Relaxed surfaces of CsLiNi12Sb2O18 (C2/m)

Miller indices refer to the conventional cell with roughly a = 5.2 Å, b = 9.0 Å, c = 16.9 Å, beta = 91.7°. A slab's termination, or an adsorbate's site, needn't be the most stable one. Unless it was free, the lattice is the bulk crystal's, which may come from another functional.

A (203) slab (5 Cs, 5 Li, 60 Ni, 90 O and 10 Sb atoms, net moment 1.6 μB), relaxed in r2SCAN+U with the first 65 atoms held:
170
Lattice="9.0242 0 0 4.5121 18.793 0 0 0 27.9158" pbc="T T F"
O 2.971 0.339 11.829
O 6.053 0.339 11.829
O 9.024 0.29 11.876
Ni 6.015 17.632 12.08
Li 9.024 17.632 12.08
Ni 12.033 17.632 12.08
O 7.484 16.133 12.33
O 10.565 16.133 12.33
O 4.512 16.182 12.284
Ni 5.999 14.787 12.616
Ni 9.024 14.792 12.596
Ni 12.05 14.787 12.616
O 4.512 13.293 12.722
O 7.614 13.206 12.859
O 10.434 13.206 12.859
Ni 3.001 11.724 13.032
Ni 6.023 11.724 13.032
Sb 9.024 11.657 12.992
O 1.474 4.836 13.126
O 4.512 4.84 13.091
O 7.55 4.836 13.126
Cs 9.024 7.655 13.247
O 4.512 10.471 13.404
O 7.55 10.475 13.369
O 10.498 10.475 13.369
Ni 3.001 3.587 13.462
Ni 6.023 3.587 13.462
Sb 9.024 3.654 13.502
O 1.41 2.105 13.635
O 7.614 2.105 13.635
O 4.512 2.018 13.773
Ni 3.026 0.523 13.878
Ni 5.999 0.523 13.878
Ni 9.024 0.518 13.899
O 9.024 17.922 14.211
O 6.053 17.971 14.164
O 11.996 17.971 14.164
Li 4.512 16.471 14.415
Ni 7.521 16.471 14.415
Ni 10.527 16.471 14.415
O 9.024 15.021 14.619
O 6.053 14.972 14.665
O 11.996 14.972 14.665
Ni 4.512 13.631 14.93
Ni 7.538 13.627 14.951
Ni 10.511 13.627 14.951
O 9.024 12.132 15.056
O 3.102 12.045 15.194
O 5.922 12.045 15.194
Sb 4.512 10.496 15.327
O 9.024 3.679 15.425
Ni 7.513 10.563 15.367
Ni 10.535 10.563 15.367
O 3.038 3.675 15.46
O 5.986 3.675 15.46
Cs 4.512 6.494 15.582
O 3.038 9.314 15.703
O 5.986 9.314 15.703
O 9.024 9.31 15.738
Ni 1.511 2.426 15.797
Ni 7.513 2.426 15.797
Sb 4.512 2.493 15.837
O 3.102 0.944 15.97
O 5.922 0.944 15.97
O 9.024 0.857 16.107
O 4.511 6.607 8.001
O 7.564 6.852 8.154
O 10.483 6.852 8.153
O 7.533 15.36 8.187
O 10.515 15.36 8.187
Ni 6.142 14.055 8.466
Sb 9.024 14.135 8.454
Ni 11.907 14.055 8.466
Cs 9.021 9.787 8.552
O 7.613 12.77 8.601
O 10.435 12.77 8.601
O 4.512 13.033 8.65
Ni 3.002 5.784 8.676
Ni 6.021 5.783 8.676
Sb 9.024 5.817 8.785
O 1.382 4.265 9.007
O 7.641 4.265 9.007
O 4.512 4.171 9.167
Ni 9.024 2.739 9.328
Ni 3.004 2.78 9.327
Ni 6.02 2.78 9.327
O 4.512 1.401 9.569
O 1.558 1.461 9.55
O 7.466 1.462 9.55
Li 4.512 18.751 9.829
Ni 7.514 18.751 9.824
Ni 10.534 18.751 9.824
O 6.034 17.324 10.067
O 12.015 17.324 10.067
O 9.024 17.397 10.052
Ni 7.539 16.046 10.239
Ni 10.509 16.046 10.239
Ni 4.512 16.074 10.304
O 9.024 14.419 10.435
O 5.927 14.378 10.498
O 12.122 14.378 10.497
Sb 4.512 12.865 10.644
O 3.043 5.971 10.684
O 5.98 5.971 10.684
O 9.024 6.017 10.699
Ni 7.525 12.86 10.69
Ni 10.523 12.86 10.69
Cs 4.51 8.783 10.813
O 3.053 11.652 10.973
O 5.971 11.652 10.973
Ni 1.503 4.743 11.11
Ni 7.521 4.743 11.11
Sb 4.512 4.797 11.143
O 9.024 11.607 11.051
O 3.095 3.255 11.341
O 5.929 3.255 11.341
O 9.024 3.183 11.449
Ni 1.484 1.67 11.567
Ni 4.512 1.662 11.596
Ni 7.54 1.67 11.567
Ni 5.998 18.145 16.198
Ni 9.024 18.139 16.235
Ni 12.051 18.145 16.198
O 7.479 16.807 16.448
O 10.569 16.807 16.448
O 4.512 16.775 16.495
Ni 6.015 15.332 16.724
Li 9.024 15.332 16.727
Ni 12.033 15.332 16.724
O 4.512 13.903 16.923
O 7.506 13.843 16.953
O 10.542 13.843 16.953
Ni 3.008 12.503 17.227
Ni 6.016 12.503 17.227
Ni 9.024 12.48 17.184
O 4.512 11.121 17.257
O 7.554 10.924 17.437
O 10.494 10.924 17.437
Sb 9.024 9.257 17.744
O 1.522 2.419 17.846
O 4.512 2.416 17.779
O 7.503 2.419 17.845
Ni 3.017 9.413 17.762
Ni 6.007 9.413 17.762
Cs 9.024 5.421 17.973
O 7.485 8.162 18.019
O 10.564 8.162 18.019
Ni 3.035 1.108 18.051
Ni 5.989 1.108 18.051
Sb 9.024 1.221 18.207
O 5.973 18.495 18.272
O 9.024 18.475 18.284
O 12.075 18.495 18.272
Ni 4.512 16.911 18.512
Ni 7.564 17.004 18.479
Ni 10.484 17.004 18.479
O 6.086 15.672 18.749
O 11.962 15.672 18.749
O 9.024 15.647 18.813
Li 4.512 14.15 18.998
Ni 7.517 14.257 18.958
Ni 10.531 14.257 18.958
O 4.512 9.339 19.086
O 9.024 12.879 19.193
Ni 4.512 11.25 19.284
O 6.045 12.631 19.268
O 12.004 12.631 19.268
Ni 7.595 11.456 19.402
Ni 10.453 11.456 19.402
O 9.024 10.158 19.557
